Relaxed point defects in LaAsO3 (P21/m)

Each is one defect in a periodic cell, named by the atoms that it adds and removes. Nearby atoms may have rearranged, and its site needn't be the most stable one. Unless it was free, the lattice is the bulk crystal's, which may come from another functional.

One O vacancy (As12La12O35, charge +2), loosely relaxed in r2SCAN:
59
Lattice="6.116 -5.3209 -6.0034 6.116 5.3209 -6.0034 7.2146 -5.3209 5.9991" pbc="T T T"
O 10.274 -0.036 -9.969
O 12.506 -2.683 -8.082
O 12.443 0.017 -8.048
La 10.32 -1.452 -7.815
As 12.681 -3.991 -6.894
As 8.353 1.331 -6.926
As 8.233 -3.992 -6.826
O 14.462 -3.994 -6.777
As 17.16 -3.994 -6.829
O 10.266 1.336 -6.818
O 10.004 -3.99 -6.722
O 11.145 -1.278 -5.311
O 6.696 -1.245 -5.315
O 6.697 3.909 -5.31
As 8.456 -1.331 -5.126
As 12.906 -1.333 -5.129
La 6.345 1.324 -4.262
La 6.33 -3.997 -4.248
La 10.78 -3.998 -4.202
La 15.233 -3.994 -4.233
La 10.827 1.32 -4.101
O 4.164 -2.634 -3.962
O 4.15 0.006 -3.959
O 8.666 0.006 -3.967
O 4.155 2.644 -3.955
O 8.665 2.646 -3.968
O 8.58 -5.358 -3.92
O 13.066 -5.335 -3.947
O 13.059 -2.652 -3.945
O 8.576 -2.633 -3.923
O 10.776 -5.312 -2.065
O 15.345 -5.3 -2.054
O 10.767 -2.675 -2.069
O 15.342 -2.682 -2.057
O 6.386 0.02 -2.077
O 10.856 -8.005 -2.018
O 15.255 -8.003 -2.016
O 6.335 -2.683 -2.042
O 10.857 0.015 -2.015
La 8.677 -6.805 -1.834
La 13.096 -6.617 -1.78
La 13.095 -1.368 -1.775
La 4.205 -1.211 -1.809
La 8.672 -1.184 -1.833
As 6.081 -3.994 -0.945
As 10.927 -3.991 -0.898
O 12.8 -9.314 -0.686
O 12.692 -3.985 -0.7
O 9.438 -6.621 0.666
O 5.028 -1.375 0.694
O 9.437 -1.386 0.664
As 11.202 -6.639 0.862
As 11.2 -1.356 0.863
As 2.342 -1.337 0.877
As 6.79 -1.334 0.875
La 9.105 -3.99 1.925
O 6.974 -5.34 2.064
O 6.967 -2.65 2.064
O 9.14 -5.303 3.988

One O vacancy (As12La12O35, charge +3, atomic moments summing to 0.8 μB), loosely relaxed in r2SCAN:
59
Lattice="6.116 -5.3209 -6.0034 6.116 5.3209 -6.0034 7.2146 -5.3209 5.9991" pbc="T T T"
O 10.255 -0.039 -9.982
O 12.509 -2.68 -8.075
O 12.447 0.014 -8.044
La 10.324 -1.453 -7.805
As 12.679 -3.989 -6.888
As 8.358 1.329 -6.933
As 8.228 -3.993 -6.828
O 14.457 -3.996 -6.76
As 17.16 -3.993 -6.83
O 10.271 1.338 -6.812
O 10 -3.989 -6.724
O 11.168 -1.282 -5.332
O 6.692 -1.228 -5.304
O 6.688 3.891 -5.3
As 8.451 -1.328 -5.135
As 12.914 -1.331 -5.088
La 6.351 1.324 -4.266
La 6.337 -3.998 -4.25
La 10.76 -3.988 -4.214
La 15.245 -3.981 -4.237
La 10.817 1.316 -4.103
O 4.155 -2.63 -3.971
O 4.139 0.008 -3.963
O 8.673 0.005 -3.974
O 4.135 2.643 -3.962
O 8.672 2.646 -3.974
O 8.576 -5.358 -3.932
O 13.082 -5.321 -3.935
O 13.07 -2.658 -3.942
O 8.571 -2.632 -3.936
O 10.788 -5.315 -2.082
O 15.351 -5.303 -2.061
O 10.779 -2.673 -2.081
O 15.349 -2.68 -2.06
O 6.394 0.015 -2.066
O 10.868 -8.004 -2.023
O 15.253 -8.004 -2.021
O 6.346 -2.679 -2.031
O 10.868 0.012 -2.018
La 8.681 -1.186 -1.856
La 8.68 -6.806 -1.846
La 13.102 -1.374 -1.754
La 4.209 -1.21 -1.807
La 13.101 -6.614 -1.742
As 6.084 -3.995 -0.943
As 10.925 -3.994 -0.912
O 12.798 -9.316 -0.67
O 12.688 -3.986 -0.69
O 9.412 -6.615 0.637
O 9.393 -1.394 0.625
O 5.06 -1.365 0.666
As 11.179 -6.634 0.871
As 11.16 -1.361 0.875
As 2.332 -1.341 0.873
As 6.798 -1.33 0.937
La 9.114 -4.003 1.922
O 6.978 -5.333 2.073
O 6.973 -2.656 2.077
O 9.14 -5.306 3.987

One O vacancy (As12La12O35, charge +1, atomic moments summing to 0.6 μB), loosely relaxed in r2SCAN:
59
Lattice="6.116 -5.3209 -6.0034 6.116 5.3209 -6.0034 7.2146 -5.3209 5.9991" pbc="T T T"
O 10.305 -0.02 -9.942
O 12.469 -2.679 -8.078
O 12.576 0.008 -8.032
La 10.339 -1.309 -7.773
As 12.649 -3.993 -6.9
As 17.153 -3.994 -6.885
As 8.245 1.333 -6.886
As 8.243 -3.99 -6.825
O 14.435 -3.998 -6.798
O 10.003 -3.981 -6.682
O 10.013 1.337 -6.72
O 6.673 -1.266 -5.306
O 11.14 -1.263 -5.307
O 6.675 3.927 -5.305
As 8.436 -1.32 -5.141
As 12.904 -1.34 -5.131
La 6.296 1.326 -4.263
La 10.821 1.324 -4.259
La 6.339 -3.998 -4.232
La 10.764 -3.998 -4.216
La 15.22 -3.991 -4.212
O 8.592 -5.36 -3.953
O 8.589 -2.63 -3.954
O 4.129 -0.019 -3.954
O 8.642 0.009 -3.978
O 8.642 2.644 -3.977
O 13.04 -5.333 -3.943
O 4.196 -2.653 -3.934
O 13.031 -2.653 -3.943
O 4.135 2.669 -3.948
O 10.865 -8.008 -2.071
O 10.735 -5.315 -2.061
O 15.271 -5.303 -2.063
O 10.732 -2.676 -2.062
O 15.267 -2.677 -2.068
O 6.347 0.014 -2.076
O 10.867 0.02 -2.071
O 15.267 -7.997 -2.013
O 6.466 -2.675 -2.027
La 8.675 -6.83 -1.837
La 13.086 -6.625 -1.781
La 4.222 -1.357 -1.775
La 13.085 -1.358 -1.78
La 8.675 -1.158 -1.839
As 6.82 -3.995 -0.929
As 10.868 -3.995 -0.892
O 12.794 -9.315 -0.698
O 12.622 -3.994 -0.684
O 9.434 -6.712 0.695
O 5.022 -1.381 0.694
O 9.433 -1.304 0.695
As 11.196 -6.67 0.877
As 2.323 -1.349 0.863
As 6.786 -1.325 0.871
As 11.197 -1.328 0.875
La 9.119 -3.99 1.93
O 6.986 -5.341 2.048
O 6.975 -2.647 2.044
O 9.158 -5.306 3.994

One La vacancy (As12La11O36, charge -3), loosely relaxed in r2SCAN:
59
Lattice="6.116 -5.3209 -6.0034 6.116 5.3209 -6.0034 7.2146 -5.3209 5.9991" pbc="T T T"
O 12.558 -2.684 -8.036
O 12.445 -0.06 -7.924
La 10.359 -1.318 -7.801
As 8.223 -3.989 -6.881
As 12.714 -3.989 -6.85
As 17.2 -3.987 -6.927
As 8.188 1.33 -6.814
O 10.012 -3.997 -6.725
O 9.96 1.324 -6.701
O 14.466 -3.993 -6.602
O 6.72 -1.114 -5.356
O 6.721 3.777 -5.354
O 11.145 -1.33 -5.286
As 8.454 -1.335 -5.143
As 12.904 -1.347 -5.127
La 6.398 1.333 -4.253
La 10.739 -3.988 -4.219
La 10.783 1.333 -4.211
La 15.207 -3.991 -4.126
O 4.276 -0.01 -3.989
O 8.666 0.004 -3.977
O 4.274 2.676 -3.986
O 8.666 2.658 -3.978
O 8.753 -5.393 -3.946
O 13.062 -5.357 -3.91
O 17.154 -5.41 -3.85
O 8.751 -2.587 -3.943
O 13.067 -2.626 -3.902
O 10.748 -7.979 -2.065
O 15.318 -7.995 -2.098
O 10.75 0.005 -2.065
O 10.857 -5.302 -2.043
O 15.185 -5.302 -1.981
O 10.855 -2.672 -2.045
O 15.19 -2.678 -1.979
O 6.439 0.027 -2.031
O 6.331 -2.6 -1.926
La 13.123 -6.72 -1.765
La 8.618 -6.556 -1.833
La 8.617 -1.416 -1.831
La 4.244 -1.341 -1.804
La 13.125 -1.255 -1.762
O 12.823 -9.306 -1.162
As 6.517 -3.988 -0.886
As 11.028 -3.986 -0.871
O 8.308 -3.988 -0.779
O 12.778 -3.984 -0.704
O 9.476 -6.386 0.588
O 9.475 -1.588 0.592
O 5.028 -1.349 0.713
As 11.204 -6.689 0.895
As 2.34 -1.325 0.859
As 6.786 -1.322 0.875
As 11.203 -1.286 0.897
La 9.152 -3.99 1.728
O 6.973 -5.332 2.026
O 6.977 -2.652 2.03
O 11.035 -7.888 2.148
O 9.197 -5.303 3.905

One La vacancy (As12La11O36, charge -2, atomic moments summing to 0.8 μB), loosely relaxed in r2SCAN:
59
Lattice="6.116 -5.3209 -6.0034 6.116 5.3209 -6.0034 7.2146 -5.3209 5.9991" pbc="T T T"
O 12.559 -2.686 -8.043
O 12.415 -0.097 -7.98
La 10.298 -1.407 -7.793
As 8.187 -3.989 -6.869
As 12.723 -3.988 -6.856
As 17.236 -3.988 -6.902
As 8.251 1.327 -6.79
O 9.985 -3.994 -6.75
O 14.484 -3.991 -6.628
O 10.04 1.32 -6.629
O 11.144 -1.387 -5.306
O 6.717 -1.098 -5.346
O 6.716 3.762 -5.344
As 8.444 -1.356 -5.12
As 12.901 -1.38 -5.144
La 6.402 1.334 -4.263
La 10.722 -3.99 -4.205
La 10.776 1.333 -4.174
La 15.227 -3.988 -4.108
O 4.264 0.005 -3.983
O 8.682 0.003 -3.978
O 4.262 2.66 -3.981
O 8.68 2.659 -3.977
O 8.72 -5.394 -3.894
O 13.082 -5.36 -3.896
O 8.719 -2.585 -3.892
O 13.088 -2.622 -3.887
O 17.154 -5.426 -3.828
O 15.283 -8.002 -2.099
O 10.769 -7.984 -2.047
O 10.855 -5.307 -2.043
O 10.853 -2.669 -2.045
O 6.297 -2.562 -1.983
O 6.441 0.031 -2.038
O 10.771 0.008 -2.047
O 15.236 -5.3 -1.949
O 15.245 -2.681 -1.944
La 13.127 -6.702 -1.763
La 8.668 -6.642 -1.822
La 8.67 -1.329 -1.822
La 13.128 -1.28 -1.755
La 4.182 -1.248 -1.792
O 12.848 -9.308 -1.175
As 6.529 -3.988 -1.089
As 11.036 -3.987 -0.878
O 8.247 -3.985 -0.764
O 12.784 -3.985 -0.724
O 9.476 -6.386 0.589
O 9.474 -1.585 0.593
O 5.026 -1.295 0.693
As 11.206 -6.682 0.907
As 2.328 -1.304 0.883
As 6.783 -1.286 0.856
As 11.204 -1.294 0.912
La 9.141 -3.989 1.727
O 6.938 -5.318 1.958
O 6.943 -2.665 1.96
O 11.036 -7.868 2.171
O 9.163 -5.298 3.904

One As vacancy (As11La12O36, charge -3), relaxed in r2SCAN:
59
Lattice="6.116 -5.3209 -6.0034 6.116 5.3209 -6.0034 7.2146 -5.3209 5.9991" pbc="T T T"
O 12.406 -0.146 -8.3
O 12.567 -2.703 -7.984
La 10.492 -1.248 -7.808
As 8.219 -3.99 -6.944
As 17.097 -3.99 -6.871
O 9.988 -3.99 -6.77
As 12.709 -3.99 -6.794
As 8.288 1.331 -6.829
O 10.06 1.33 -6.633
O 14.433 -3.982 -6.493
O 6.695 -1.257 -5.353
O 6.694 3.912 -5.352
O 11.108 -1.428 -5.257
As 8.456 -1.318 -5.16
As 12.865 -1.327 -5.123
La 10.779 -3.992 -4.263
La 15.236 -3.993 -4.169
La 6.402 1.331 -4.179
La 10.71 1.329 -4.109
O 8.63 -5.304 -4.027
O 17.376 -5.337 -4.013
La 6.289 -3.989 -4.023
O 8.633 -2.677 -4.026
O 13.109 -5.373 -3.918
O 13.112 -2.61 -3.917
O 4.295 -0.025 -3.932
O 8.615 -0.041 -3.943
O 4.288 2.686 -3.933
O 8.617 2.704 -3.937
O 6.287 -2.511 -2.3
O 15.221 -7.997 -2.125
O 10.855 -5.292 -2.085
O 10.862 -2.687 -2.087
O 10.837 -7.99 -2.044
O 15.317 -5.299 -2.01
O 15.316 -2.682 -2.011
O 6.457 0.041 -1.977
O 10.835 0.011 -2.046
La 13.109 -6.681 -1.768
La 4.376 -1.411 -1.806
La 13.109 -1.295 -1.771
La 8.438 -6.236 -1.728
La 8.438 -1.745 -1.73
As 11.063 -3.989 -0.897
O 12.846 -3.998 -0.794
O 12.749 -9.315 -0.698
O 8.499 -3.985 -0.75
O 9.432 -6.432 0.74
O 9.429 -1.536 0.741
O 4.99 -1.234 0.746
As 2.339 -1.343 0.846
As 11.189 -6.598 0.86
As 11.188 -1.38 0.861
As 6.746 -1.337 0.88
La 9.063 -3.988 1.628
O 11.255 -7.962 1.989
O 6.865 -5.298 2.009
O 6.863 -2.685 2.01
O 9.105 -5.303 3.879

One interstitial O atom (As12La12O37, charge -2), loosely relaxed in r2SCAN:
61
Lattice="6.116 -5.3209 -6.0034 6.116 5.3209 -6.0034 7.2146 -5.3209 5.9991" pbc="T T T"
O 10.265 0.009 -9.923
O 12.473 -0.01 -8.021
O 8.171 2.599 -8.002
O 12.491 -2.589 -7.933
La 10.262 -1.332 -7.708
As 8.204 -4.072 -6.902
As 17.154 -4.114 -6.829
As 8.249 1.266 -6.83
As 12.681 -3.87 -6.728
O 9.982 -3.849 -6.682
O 10.006 1.135 -6.666
O 14.45 -3.816 -6.601
O 6.781 -2.385 -5.969
O 11.121 -1.394 -5.22
O 6.743 3.963 -5.191
As 12.887 -1.318 -5.064
As 8.028 -1.226 -5.091
O 6.491 -0.69 -4.385
La 6.373 -4.03 -4.271
La 15.291 -3.951 -4.198
La 10.734 -3.886 -4.223
La 10.733 1.241 -4.161
La 6.4 1.535 -4.065
O 13.093 -5.302 -4.043
O 4.244 -2.587 -3.991
O 8.52 -2.566 -3.978
O 8.671 -5.27 -3.907
O 13.129 -2.626 -3.892
O 4.106 0.072 -3.866
O 4.163 2.715 -3.876
O 8.725 2.771 -3.863
O 8.75 0.093 -3.784
O 15.279 -8.121 -2.153
O 10.889 -5.298 -2.051
O 15.235 -5.324 -2.063
O 10.769 -2.678 -2.077
O 6.376 -2.699 -2.009
O 10.741 -0.042 -2.027
O 10.982 -8.059 -1.945
La 13.135 -6.682 -1.891
La 8.606 -1.268 -1.878
La 4.275 -1.289 -1.822
O 6.38 0.106 -1.835
La 8.712 -6.596 -1.69
La 13.147 -1.38 -1.707
As 11.044 -3.963 -0.885
As 6.553 -4.027 -0.849
O 12.799 -3.829 -0.752
O 12.753 -9.808 -0.701
O 8.327 -4.109 -0.715
O 9.567 -6.583 0.67
O 5.02 -1.295 0.655
O 9.44 -1.307 0.716
As 6.783 -1.335 0.827
As 11.371 -6.524 0.894
As 2.398 -1.273 0.922
As 11.192 -1.328 0.918
La 9.14 -4.064 1.784
O 6.94 -2.631 2.032
O 6.915 -5.33 2.116
O 9.222 -5.4 3.875

One interstitial O atom (As12La12O37, charge -1, atomic moments summing to 0.7 μB), loosely relaxed in r2SCAN:
61
Lattice="6.116 -5.3209 -6.0034 6.116 5.3209 -6.0034 7.2146 -5.3209 5.9991" pbc="T T T"
O 10.226 -0.051 -9.913
O 12.558 -2.626 -7.955
O 12.45 -0.016 -7.984
La 10.297 -1.314 -7.703
As 8.154 -3.912 -6.97
As 17.129 -4.133 -6.8
As 12.652 -3.962 -6.802
As 8.271 1.409 -6.823
O 10.038 1.448 -6.678
O 14.413 -4.045 -6.63
O 9.856 -3.645 -6.59
O 7.148 -2.74 -5.999
O 11.134 -1.263 -5.226
O 6.725 3.93 -5.158
As 12.899 -1.297 -5.074
As 8.316 -1.191 -5.071
O 6.626 -0.646 -5.14
La 6.33 -4.097 -4.16
La 15.245 -3.979 -4.189
La 10.728 -3.899 -4.202
La 6.395 1.456 -4.152
La 10.786 1.279 -4.116
O 8.619 -5.256 -3.93
O 13.168 -5.306 -3.892
O 4.274 -2.65 -3.935
O 13.054 -2.633 -3.925
O 8.52 -2.504 -3.861
O 4.124 -0.018 -3.934
O 8.768 2.781 -3.854
O 8.668 0.097 -3.798
O 4.208 2.658 -3.845
O 15.232 -8.044 -2.279
O 10.754 -2.679 -2.052
O 15.305 -2.656 -2.072
O 10.865 -5.312 -2.04
O 15.319 -5.272 -1.958
O 6.375 -2.699 -1.968
O 10.732 -0.041 -2.038
O 6.298 0.066 -1.986
O 10.975 -8.067 -1.895
La 4.237 -1.342 -1.784
La 8.608 -1.28 -1.778
La 8.707 -6.624 -1.707
La 13.173 -6.608 -1.735
La 13.105 -1.373 -1.713
As 11.032 -3.972 -0.879
As 6.556 -4.024 -0.808
O 12.79 -3.853 -0.799
O 8.329 -4.111 -0.71
O 12.722 -9.822 -0.626
O 9.512 -6.75 0.698
O 4.997 -1.022 0.706
O 9.434 -1.475 0.756
As 11.286 -6.652 0.888
As 11.189 -1.401 0.934
As 2.381 -1.286 0.918
As 6.747 -1.257 0.91
La 9.133 -4.025 1.739
O 6.975 -5.326 2.132
O 6.797 -2.596 2.054
O 9.234 -5.316 3.902

One interstitial La atom (As12La13O36, charge +3), loosely relaxed in r2SCAN:
61
Lattice="6.116 -5.3209 -6.0034 6.116 5.3209 -6.0034 7.2146 -5.3209 5.9991" pbc="T T T"
O 10.245 -0.075 -9.958
O 12.507 -2.688 -8.094
O 12.442 -0.106 -8.036
La 10.311 -1.394 -7.83
As 12.67 -3.934 -6.861
As 17.151 -3.938 -6.851
As 8.222 1.346 -6.898
As 8.175 -4.024 -6.845
O 9.944 -4.131 -6.682
O 14.436 -4.03 -6.734
O 9.979 1.459 -6.694
O 6.89 -0.968 -5.754
As 8.67 -1.217 -5.301
O 11.059 -1.448 -5.241
O 6.714 3.96 -5.22
As 12.829 -1.402 -5.102
La 6.347 1.685 -4.37
La 6.334 -4.494 -4.27
La 10.784 -3.996 -4.217
La 15.179 -3.996 -4.196
O 8.428 -2.599 -4.207
La 10.826 1.354 -4.209
O 13.039 -5.352 -4.032
O 4.197 -0.085 -3.993
O 8.608 -0.051 -3.963
O 13.006 -0.059 -3.958
O 4.142 2.638 -3.955
O 8.65 -5.362 -3.877
O 4.253 -2.668 -3.938
O 13.018 -2.694 -3.901
O 8.653 2.656 -3.915
La 6.307 -1.423 -3.637
O 10.875 -7.986 -2.067
O 15.306 -5.269 -2.1
O 10.673 -2.677 -2.088
O 15.242 -2.643 -2.069
O 15.272 -8.024 -2.017
O 10.902 -5.293 -2.031
O 6.583 -2.851 -1.986
O 6.336 0.035 -1.995
O 10.857 0.044 -2.014
La 13.107 -6.646 -1.922
La 13.056 -1.36 -1.821
La 8.689 -6.684 -1.709
La 3.903 -1.311 -1.583
La 8.871 -1.196 -1.625
As 10.974 -3.961 -0.878
As 6.585 -4.171 -0.81
O 12.726 -3.72 -0.737
O 12.783 -9.328 -0.65
O 8.326 -4.344 -0.608
O 4.95 -1.378 0.739
O 9.339 -6.781 0.839
As 11.066 -6.718 0.824
As 6.729 -1.352 0.806
O 9.379 -1.378 0.753
As 11.135 -1.378 0.865
As 2.421 -1.346 0.953
La 9.059 -4.047 1.814
O 6.955 -2.677 1.973
O 9.086 -5.336 3.956

One interstitial La atom (As12La13O36, charge +2, atomic moments summing to 0.6 μB), loosely relaxed in r2SCAN:
61
Lattice="6.116 -5.3209 -6.0034 6.116 5.3209 -6.0034 7.2146 -5.3209 5.9991" pbc="T T T"
O 10.203 -0.133 -9.984
O 12.583 -2.694 -8.091
O 12.378 -0.119 -8.029
La 10.287 -1.478 -7.811
As 17.147 -4.009 -6.861
As 8.318 1.361 -6.861
O 9.97 -3.976 -6.775
As 8.183 -3.869 -6.825
As 12.685 -3.942 -6.85
O 14.441 -4.108 -6.729
O 10.052 1.719 -6.708
O 6.842 -1.035 -5.764
As 8.643 -1.188 -5.355
O 11.066 -1.34 -5.22
O 6.704 3.946 -5.183
As 12.838 -1.392 -5.093
La 6.421 1.658 -4.361
La 6.28 -4.513 -4.249
La 10.745 -3.955 -4.224
La 15.205 -3.995 -4.173
La 10.792 1.293 -4.223
O 8.494 -2.513 -4.074
O 13.125 -5.341 -4.01
O 4.291 -2.713 -3.992
O 4.158 -0.133 -3.991
O 4.183 2.582 -3.951
O 12.983 -2.689 -3.896
O 8.459 -0.022 -3.897
O 8.714 2.693 -3.925
O 8.611 -5.336 -3.846
La 6.331 -1.439 -3.609
O 15.177 -8.009 -2.154
O 10.904 -5.306 -2.068
O 15.399 -5.243 -2.082
O 10.71 -2.701 -2.06
O 15.232 -2.641 -2.081
O 10.842 0.004 -2.061
O 10.901 -8.028 -2.048
O 6.603 -2.868 -1.954
O 6.245 0.045 -1.978
La 13.1 -6.623 -1.949
La 13.091 -1.361 -1.796
La 8.7 -6.696 -1.715
La 8.868 -1.256 -1.669
La 3.868 -1.216 -1.589
As 11.004 -4.002 -0.875
As 6.57 -4.201 -0.8
O 12.757 -3.79 -0.738
O 12.774 -9.474 -0.645
O 8.317 -4.409 -0.622
O 9.376 -1.541 0.736
O 4.932 -1.119 0.743
O 9.349 -6.864 0.819
As 11.079 -6.74 0.802
As 6.703 -1.293 0.793
As 11.131 -1.454 0.857
As 2.414 -1.302 0.951
La 9.046 -4.043 1.807
O 6.839 -2.665 1.915
O 6.942 -5.382 2.069
O 9.08 -5.27 4.029

One interstitial As atom (As13La12O36, charge +5), loosely relaxed in r2SCAN:
61
Lattice="6.116 -5.3209 -6.0034 6.116 5.3209 -6.0034 7.2146 -5.3209 5.9991" pbc="T T T"
O 10.225 -0.071 -9.932
O 12.539 -2.66 -8.017
La 10.286 -1.303 -7.758
As 17.101 -4.04 -6.959
As 8.279 -3.978 -6.878
As 12.719 -3.958 -6.849
As 8.168 1.305 -6.825
O 14.454 -4.02 -6.702
O 9.945 1.481 -6.722
O 9.958 -3.559 -6.512
O 11.098 -0.931 -5.341
O 6.721 4.025 -5.329
As 12.851 -1.22 -5.159
O 6.776 -1.876 -5.072
As 8.682 -1.473 -5.088
La 6.237 -4.319 -4.418
La 10.877 1.467 -4.262
La 6.352 1.881 -4.316
La 15.153 -4.061 -4.158
La 10.89 -4.067 -4.136
O 12.975 -2.598 -4.065
O 13.072 -5.366 -3.952
O 4.929 -0.357 -3.971
O 8.672 2.719 -3.97
O 8.602 -5.287 -3.915
O 4.123 2.623 -3.873
O 9.069 -2.502 -3.807
O 7.975 -0.18 -3.819
As 6.456 -1.06 -3.475
O 6.465 -2.533 -2.569
O 10.75 0.02 -2.21
O 10.842 -7.998 -2.066
O 6.363 -5.216 -2.084
O 2.265 0.066 -2.118
O 15.169 -7.987 -2.018
O 10.818 -5.345 -1.992
O 15.275 -5.334 -1.983
O 15.106 -2.701 -2.009
O 6.293 -0.127 -1.95
O 11.065 -2.724 -1.919
La 13.095 -1.259 -1.876
La 13.101 -6.684 -1.841
La 8.734 -6.62 -1.777
La 3.962 -1.551 -1.686
La 8.993 -1.418 -1.565
As 6.62 -3.923 -0.978
O 12.747 -9.503 -0.833
As 11.097 -4.084 -0.778
O 8.334 -3.879 -0.838
O 12.835 -4.309 -0.581
O 4.965 -1.28 0.698
As 11.2 -6.882 0.774
O 9.568 -6.329 0.812
O 9.364 -1.422 0.841
As 6.738 -1.309 0.814
As 11.125 -1.389 0.926
As 2.413 -1.244 0.893
La 9.034 -3.922 1.805
O 6.895 -2.649 1.965
O 11.213 -8.069 2.051
O 7.006 -5.277 2.057

One interstitial As atom (As13La12O36, charge +3), loosely relaxed in r2SCAN:
61
Lattice="6.116 -5.3209 -6.0034 6.116 5.3209 -6.0034 7.2146 -5.3209 5.9991" pbc="T T T"
O 12.254 0.021 -8.271
O 12.547 -2.659 -8.007
La 10.292 -1.406 -7.778
As 17.088 -3.995 -7.015
As 12.717 -3.985 -6.861
As 8.275 -3.988 -6.808
As 8.252 1.341 -6.816
O 10.061 1.378 -6.764
O 10.043 -3.982 -6.652
O 14.507 -3.992 -6.7
O 11.156 -1.16 -5.357
O 6.721 -1.647 -5.178
As 8.435 -1.352 -5.15
As 12.913 -1.204 -5.203
O 6.703 4.286 -5.195
La 5.539 -3.99 -4.591
La 10.814 1.339 -4.308
La 11.179 -4.001 -4.188
La 6.338 1.323 -4.157
La 15.124 -3.981 -4.102
O 13.142 -5.409 -4.003
O 17.115 -5.43 -3.958
O 13.129 -2.556 -4.043
O 8.558 -0.051 -3.993
O 8.556 2.721 -3.989
O 4.216 0.003 -3.92
O 4.216 2.653 -3.935
O 9.044 -5.365 -3.834
O 9.07 -2.608 -3.817
As 8.026 -3.981 -3.408
O 6.16 -2.657 -2.254
O 10.752 -8.001 -2.147
O 10.743 0.008 -2.148
O 15.304 -8.003 -2.004
O 11.003 -5.333 -2.042
O 11.088 -2.687 -2.033
O 15.18 -2.664 -1.958
O 6.431 0.01 -2.007
O 15.226 -5.312 -1.949
La 13.126 -6.694 -1.79
La 4.179 -1.256 -1.764
La 13.118 -1.248 -1.83
La 8.722 -6.807 -1.732
La 8.691 -1.162 -1.732
O 8.315 -3.992 -1.638
As 6.345 -3.986 -1.145
O 12.763 -9.318 -1.019
As 11.096 -4.014 -0.864
O 12.837 -4.11 -0.526
O 9.409 -6.307 0.604
O 9.405 -1.686 0.584
O 5.041 -1.44 0.672
As 6.798 -1.43 0.822
As 2.304 -1.308 0.847
As 11.13 -6.557 0.871
As 11.126 -1.432 0.851
La 9.13 -3.987 1.873
O 6.973 -5.279 2.032
O 6.97 -2.685 2.04
O 11.005 -7.878 2.069
O 9.196 -5.29 3.995

One interstitial As atom (As13La12O36, charge +4, atomic moments summing to 0.8 μB), loosely relaxed in r2SCAN:
61
Lattice="6.116 -5.3209 -6.0034 6.116 5.3209 -6.0034 7.2146 -5.3209 5.9991" pbc="T T T"
O 10.262 -0.05 -9.929
O 12.54 -0.007 -8.07
O 12.508 -2.657 -8.024
La 10.313 -1.303 -7.746
As 17.094 -4.072 -6.93
As 8.28 -4.003 -6.894
As 12.704 -3.937 -6.845
As 8.174 1.316 -6.83
O 14.442 -3.898 -6.676
O 9.953 1.453 -6.697
O 9.984 -3.636 -6.575
O 6.771 -1.861 -5.332
O 11.129 -1.025 -5.303
O 6.739 4.056 -5.29
As 8.569 -1.455 -5.172
As 12.887 -1.227 -5.13
La 6.294 -4.269 -4.338
La 10.882 1.409 -4.253
La 6.353 1.883 -4.321
La 10.86 -4.023 -4.155
La 15.181 -4.039 -4.165
O 13.072 -5.341 -3.967
O 4.076 -2.703 -3.964
O 13.001 -2.605 -4.027
O 4.91 -0.255 -4.023
O 7.956 -0.125 -3.989
O 8.687 2.718 -3.952
O 8.648 -5.29 -3.909
O 8.89 -2.531 -3.872
O 4.109 2.648 -3.877
As 6.432 -1.077 -3.495
O 6.327 -2.678 -2.18
O 10.693 -0.001 -2.18
O 2.247 0.047 -2.137
O 10.887 -8.028 -2.047
O 15.167 -8.005 -2.029
O 10.837 -5.338 -2.005
O 15.277 -5.327 -1.989
O 10.976 -2.713 -1.963
O 15.154 -2.693 -2.025
O 6.366 -0.065 -1.98
La 13.102 -6.676 -1.858
La 8.736 -6.632 -1.755
La 13.095 -1.297 -1.84
La 3.998 -1.545 -1.659
La 8.911 -1.47 -1.6
As 6.605 -4.013 -0.933
O 12.733 -9.591 -0.78
As 11.082 -4.058 -0.803
O 8.351 -3.903 -0.79
O 12.835 -4.164 -0.652
O 4.975 -1.276 0.707
As 11.237 -6.814 0.773
O 9.578 -6.338 0.829
O 9.386 -1.364 0.807
As 6.745 -1.3 0.815
As 11.147 -1.362 0.919
As 2.432 -1.251 0.907
La 9.046 -3.93 1.794
O 6.905 -2.639 1.973
O 7.004 -5.29 2.11

One interstitial As atom (As13La12O36, charge +2, atomic moments summing to 0.6 μB), loosely relaxed in r2SCAN:
61
Lattice="6.116 -5.3209 -6.0034 6.116 5.3209 -6.0034 7.2146 -5.3209 5.9991" pbc="T T T"
O 12.185 0.037 -8.286
O 12.534 -2.649 -8.021
La 10.277 -1.371 -7.787
As 17.102 -4.004 -7.013
As 12.72 -3.977 -6.876
As 8.297 -3.961 -6.756
As 8.209 1.338 -6.824
O 10.005 1.419 -6.764
O 14.507 -3.974 -6.735
O 10.063 -3.985 -6.647
O 11.15 -1.124 -5.381
As 8.33 -1.125 -5.337
O 6.629 -1.57 -5.219
As 12.904 -1.18 -5.229
O 6.688 4.224 -5.176
La 5.579 -3.982 -4.557
La 10.797 1.331 -4.323
La 11.161 -3.988 -4.202
La 6.338 1.309 -4.161
La 15.121 -3.94 -4.125
O 13.109 -2.539 -4.082
O 13.141 -5.395 -4.017
O 17.129 -5.417 -3.988
O 8.577 2.679 -3.981
O 9.055 -5.443 -3.852
O 8.562 -0.079 -3.932
O 4.188 0.004 -3.913
O 4.198 2.653 -3.937
O 9.219 -2.716 -3.621
As 8.096 -3.99 -3.396
O 6.203 -2.649 -2.215
O 10.784 -8.008 -2.149
O 15.186 -5.241 -2.061
O 10.765 0.003 -2.149
O 15.296 -7.979 -1.96
O 10.957 -5.335 -2.036
O 11.222 -2.7 -1.967
O 15.152 -2.641 -2.006
O 6.412 0.015 -2.017
La 13.108 -6.656 -1.792
La 8.693 -1.184 -1.783
La 13.149 -1.228 -1.836
La 8.739 -6.824 -1.747
La 4.164 -1.279 -1.743
O 8.264 -4.119 -1.566
As 6.386 -4.011 -1.136
O 12.772 -9.334 -0.993
As 11.106 -4.038 -0.84
O 12.831 -4.257 -0.492
O 9.385 -6.367 0.639
O 9.406 -1.68 0.576
O 5.049 -1.433 0.669
As 2.292 -1.37 0.829
As 6.805 -1.42 0.812
As 11.127 -1.432 0.838
As 11.119 -6.56 0.878
La 9.137 -3.972 1.905
O 6.977 -5.267 2.022
O 6.978 -2.673 2.035
O 11.053 -7.885 2.083
O 9.206 -5.244 4.015
